Relaxed crystal structures

HfTi2B4 (Immm), relaxed in r2SCAN:
{"group": "Immm", "cell": {"a": 3.089, "b": 3.359, "c": 13.92}, "sites": [["Hf", "2a", 0, 0, 0], ["Ti", "4j", 0.5, 0, 0.1868], ["B", "4i", 0, 0, 0.4325], ["B", "4j", 0.5, 0, 0.365]]}

MoCo2B4 (Immm), relaxed in r2SCAN:
{"group": "Immm", "cell": {"a": 3.013, "b": 3.045, "c": 12.366}, "sites": [["Mo", "2a", 0, 0, 0], ["Co", "4j", 0.5, 0, 0.1856], ["B", "4i", 0, 0, 0.425], ["B", "4j", 0.5, 0, 0.3477]]}

UNb2B4 (Immm), relaxed in r2SCAN:
{"group": "Immm", "cell": {"a": 3.151, "b": 3.615, "c": 14.444}, "sites": [["U", "2a", 0, 0, 0], ["Nb", "4j", 0.5, 0, 0.1849], ["B", "4i", 0, 0, 0.4282], ["B", "4j", 0.5, 0, 0.3631]]}

UNb2B4 (Immm), no spin, relaxed in r2SCAN:
{"group": "Immm", "cell": {"a": 3.072, "b": 3.329, "c": 15.998}, "sites": [["U", "2a", 0, 0, 0], ["Nb", "4j", 0.5, 0, 0.1897], ["B", "4i", 0, 0, 0.4111], ["B", "4j", 0.5, 0, 0.3598]]}

UHf2B4 (Immm), no spin, relaxed in r2SCAN:
{"group": "Immm", "cell": {"a": 3.191, "b": 3.717, "c": 14.568}, "sites": [["U", "2a", 0, 0, 0], ["Hf", "4j", 0.5, 0, 0.1829], ["B", "4i", 0, 0, 0.4351], ["B", "4j", 0.5, 0, 0.369]]}

UNb2B4 (Immm), relaxed in PBEsol:
{"group": "Immm", "cell": {"a": 3.06, "b": 3.301, "c": 15.85}, "sites": [["U", "2a", 0, 0, 0], ["Nb", "4j", 0.5, 0, 0.1896], ["B", "4i", 0, 0, 0.4117], ["B", "4j", 0.5, 0, 0.3597]]}

U2HfB4 (Immm), no spin, relaxed in r2SCAN:
{"group": "Immm", "cell": {"a": 3.152, "b": 3.484, "c": 15.022}, "sites": [["Hf", "2a", 0, 0, 0], ["U", "4j", 0.5, 0, 0.2054], ["B", "4i", 0, 0, 0.4388], ["B", "4j", 0.5, 0, 0.3829]]}

Ti2BeB4 (Immm), relaxed in r2SCAN:
{"group": "Immm", "cell": {"a": 3.006, "b": 3.248, "c": 13.253}, "sites": [["Be", "2a", 0, 0, 0], ["Ti", "4j", 0.5, 0, 0.1829], ["B", "4i", 0, 0, 0.4381], ["B", "4j", 0.5, 0, 0.3697]]}

URh2B4 (Immm), no spin, relaxed in r2SCAN:
{"group": "Immm", "cell": {"a": 3.096, "b": 3.369, "c": 14.359}, "sites": [["U", "2a", 0, 0, 0], ["Rh", "4j", 0.5, 0, 0.1907], ["B", "4i", 0, 0, 0.4009], ["B", "4j", 0.5, 0, 0.3464]]}

Nb2MoB4 (Immm), relaxed in r2SCAN:
{"group": "Immm", "cell": {"a": 3.119, "b": 3.273, "c": 13.988}, "sites": [["Mo", "2a", 0, 0, 0], ["Nb", "4j", 0.5, 0, 0.1842], ["B", "4i", 0, 0, 0.4367], ["B", "4j", 0.5, 0, 0.3685]]}
